Relaxed structures: Fddd Sc2S3(001) on Fddd Sc2Se3(001)

1 cell of Sc2S3(001) on 1 of Sc2Se3(001), with [110] along [110]; the film is strained by +4.4% and +4.1% in the plane and −1.8% along its normal. The learned potential PET-MAD placed the film on the substrate, for up to three pairs of terminations. DFT then relaxed up to 6 Å on each side of the interface, with the rest of the substrate held and the rest of the film rigid, and the same atoms of each slab alone.

The interface (24 S, 32 Sc and 24 Se atoms), relaxed in r2SCAN+rVV10:
80
Lattice="6.6451 0 0 2.197 6.2713 0 0 0 56" pbc="T T F"
Se 2.344 1.654 6.65
Se 6.494 4.615 6.647
Sc 4.418 3.141 7.021
Sc 3.322 0.005 8.516
Sc 7.741 3.138 8.506
Se 5.552 1.521 8.655
Se 3.286 4.755 8.658
Se 2.226 1.606 10.466
Se 6.619 4.666 10.465
Sc 4.42 3.136 10.558
Se 5.53 1.603 12.438
Sc 1.099 3.136 12.414
Se 3.312 4.668 12.438
Sc 0 0 14.297
Se 2.2 1.583 14.324
Se 6.643 4.688 14.324
Sc 4.421 3.136 14.351
Se 5.566 1.554 16.211
Sc 1.099 3.136 16.234
Se 3.276 4.718 16.211
Sc 0 0 18.165
Se 2.178 1.582 18.188
Se 6.664 4.689 18.188
Sc 3.322 0 20.048
Se 5.544 1.552 20.075
Sc 1.099 3.136 20.102
Se 3.298 4.719 20.075
Sc 0 0 21.985
Se 2.213 1.532 21.962
Se 6.629 4.739 21.962
Se 5.53 1.532 23.92
Se 3.309 4.736 23.919
Sc 5.518 6.27 23.913
Se 2.224 1.545 25.819
Sc 4.419 3.134 25.78
Se 6.614 4.721 25.819
Sc 8.84 6.269 25.823
Se 5.506 1.572 27.674
Se 3.329 4.693 27.674
Sc 5.516 6.268 27.746
S 2.356 1.546 29.623
Sc 4.417 3.131 29.602
S 6.476 4.718 29.624
Sc 7.742 3.134 31.276
S 5.47 1.643 31.379
S 3.36 4.619 31.379
Sc 5.517 6.27 31.448
S 2.236 1.704 33.09
S 6.595 4.559 33.091
Sc 4.416 3.131 33.176
S 5.554 1.699 35.035
Sc 7.739 3.132 34.965
S 3.276 4.565 35.035
Sc 8.836 6.265 36.69
S 2.143 1.654 36.773
S 6.689 4.609 36.772
Sc 4.417 3.133 36.854
S 5.664 1.544 38.509
S 3.17 4.719 38.512
Sc 7.74 3.131 38.58
Sc 8.836 6.266 40.381
S 2.071 1.584 40.451
S 6.763 4.678 40.452
Sc 5.514 6.268 42.106
S 5.59 1.473 42.188
S 3.242 4.79 42.19
Sc 7.737 3.129 42.273
S 2.178 1.43 43.926
S 6.652 4.833 43.928
Sc 8.836 6.267 43.996
Sc 5.513 6.266 45.73
S 5.478 1.424 45.865
S 3.354 4.839 45.864
S 2.256 1.532 47.561
Sc 4.417 3.124 47.648
S 6.575 4.719 47.56
Sc 8.838 6.264 47.703
Sc 5.518 6.262 49.115
S 5.31 1.436 49.369
S 3.522 4.821 49.364

The strained slab of Fddd Sc2S3(001) alone (24 S and 16 Sc atoms), relaxed in r2SCAN+rVV10:
40
Lattice="6.6451 0 0 2.197 6.2713 0 0 0 33.6" pbc="T T F"
S 2.413 1.679 6.92
S 6.406 4.571 6.919
Sc 4.409 3.125 7.163
Sc 7.731 3.124 8.579
Sc 5.509 6.26 8.638
S 5.468 1.589 8.725
S 3.352 4.661 8.725
S 2.246 1.695 10.421
S 6.576 4.558 10.421
Sc 4.411 3.126 10.562
Sc 7.736 3.127 12.284
S 5.55 1.694 12.354
S 3.273 4.56 12.354
Sc 8.832 6.26 14.01
S 2.14 1.649 14.092
S 6.686 4.604 14.092
Sc 4.413 3.128 14.173
S 5.66 1.539 15.828
S 3.166 4.714 15.831
Sc 7.736 3.126 15.899
Sc 8.832 6.261 17.701
S 2.068 1.579 17.77
S 6.76 4.673 17.772
Sc 5.511 6.263 19.425
S 5.587 1.469 19.508
S 3.238 4.785 19.51
Sc 7.734 3.124 19.592
S 2.174 1.425 21.245
S 6.649 4.828 21.247
Sc 8.832 6.262 21.316
Sc 5.51 6.261 23.049
S 5.474 1.419 23.185
S 3.351 4.834 23.183
S 2.253 1.527 24.88
S 6.571 4.715 24.88
Sc 4.414 3.119 24.967
Sc 8.835 6.259 25.023
Sc 5.514 6.257 26.434
S 5.307 1.431 26.689
S 3.519 4.816 26.684
